Relaxed crystal structures

P4S3I2 (Pnma), relaxed in r2SCAN+rVV10:
{"group": "Pnma", "cell": {"a": 9.292, "b": 16.333, "c": 6.634}, "sites": [["P", "4c", 0.1296, 0.25, 0.1963], ["P", "4c", 0.2509, 0.25, 0.7447], ["P", "8d", 0.0123, 0.1474, 0.0451], ["S", "4c", 0.3273, 0.25, 0.0425], ["S", "8d", 0.1095, 0.1475, 0.7533], ["I", "8d", 0.1474, 0.0383, 0.2266]]}

Ni6P2S (P-62m), relaxed in r2SCAN+rVV10:
{"group": "P-62m", "cell": {"a": 5.842, "c": 3.334}, "sites": [["Ni", "3f", 0.2645, 0, 0], ["Ni", "3g", 0.5959, 0, 0.5], ["P", "2c", "1/3", "2/3", 0], ["S", "1b", 0, 0, 0.5]]}

Co4P3S (Pm), relaxed in r2SCAN+rVV10:
{"group": "Pm", "cell": {"a": 5.019, "b": 3.291, "c": 5.6, "beta": 89.81}, "sites": [["Co", "1a", 0.001, 0, 0.198], ["Co", "1b", 0.5057, 0.5, 0.7044], ["Co", "1b", 0.9995, 0.5, 0.7917], ["Co", "1a", 0.5047, 0, 0.2839], ["S", "1a", 0.2058, 0, 0.5731], ["P", "1b", 0.3041, 0.5, 0.0734], ["P", "1b", 0.7916, 0.5, 0.4034], ["P", "1a", 0.7015, 0, 0.9122]]}

Ba4P2S (I-42d), relaxed in r2SCAN:
{"group": "I-42d", "cell": {"a": 9.753, "c": 9.738}, "sites": [["Ba", "16e", 0.0679, 0.8159, 0.3124], ["P", "8d", 0.6276, 0.25, 0.125], ["S", "4a", 0, 0, 0]]}

K5PS (P63/mmc), relaxed in r2SCAN+rVV10:
{"group": "P6_3/mmc", "cell": {"a": 5.452, "c": 18.633}, "sites": [["S", "2a", 0, 0, 0], ["P", "2c", "1/3", "2/3", 0.25], ["K", "2d", "1/3", "2/3", 0.75], ["K", "4e", 0, 0, 0.1637], ["K", "4f", "1/3", "2/3", 0.0589]]}

Ba4P2S (Cc), relaxed in r2SCAN+rVV10:
{"group": "Cc", "cell": {"a": 9.686, "b": 13.688, "c": 8.366, "beta": 125.22}, "sites": [["Ba", "4a", 0, 0.0008, 0], ["Ba", "4a", 0.0672, 0.4366, 0.8655], ["Ba", "4a", 0.1182, 0.2498, 0.2343], ["Ba", "4a", 0.3243, 0.1799, 0.8675], ["P", "4a", 0.2522, 0.3731, 0.618], ["P", "4a", 0.3113, 0.062, 0.4896], ["S", "4a", 0.4425, 0.3118, 0.2434]]}

Ba4P2S (Pnma), relaxed in r2SCAN+rVV10:
{"group": "Pnma", "cell": {"a": 13.03, "b": 4.655, "c": 16.178}, "sites": [["S", "4c", 0.7397, 0.25, 0.6519], ["P", "4c", 0.4389, 0.25, 0.1095], ["P", "4c", 0.3936, 0.25, 0.6031], ["Ba", "4c", 0.2322, 0.25, 0.1981], ["Ba", "4c", 0.1552, 0.25, 0.4903], ["Ba", "4c", 0.4753, 0.25, 0.7908], ["Ba", "4c", 0.4296, 0.25, 0.4121]]}
